Relaxed crystal structures

EuAl12O19 (P63mc), relaxed in r2SCAN:
{"group": "P6_3mc", "cell": {"a": 5.568, "c": 22.011}, "sites": [["Eu", "2b", "1/3", "2/3", -0.0003], ["Al", "2a", 0, 0, 0.0126], ["Al", "2a", 0, 0, 0.2523], ["Al", "2b", "1/3", "2/3", 0.2802], ["Al", "2b", "1/3", "2/3", 0.443], ["Al", "2b", "1/3", "2/3", 0.5617], ["Al", "2b", "1/3", "2/3", 0.7241], ["Al", "6c", 0.1676, 0.8324, 0.8609], ["Al", "6c", 0.1693, 0.8307, 0.144], ["O", "2a", 0, 0, 0.1023], ["O", "2a", 0, 0, 0.3986], ["O", "2b", "1/3", "2/3", 0.1977], ["O", "2b", "1/3", "2/3", 0.8064], ["O", "6c", 0.1546, 0.8454, 0.6997], ["O", "6c", 0.1555, 0.8445, 0.3031], ["O", "6c", 0.1811, 0.8189, 0.5031], ["O", "6c", 0.4976, 0.5024, 0.1043], ["O", "6c", 0.4979, 0.5021, 0.9004]]}
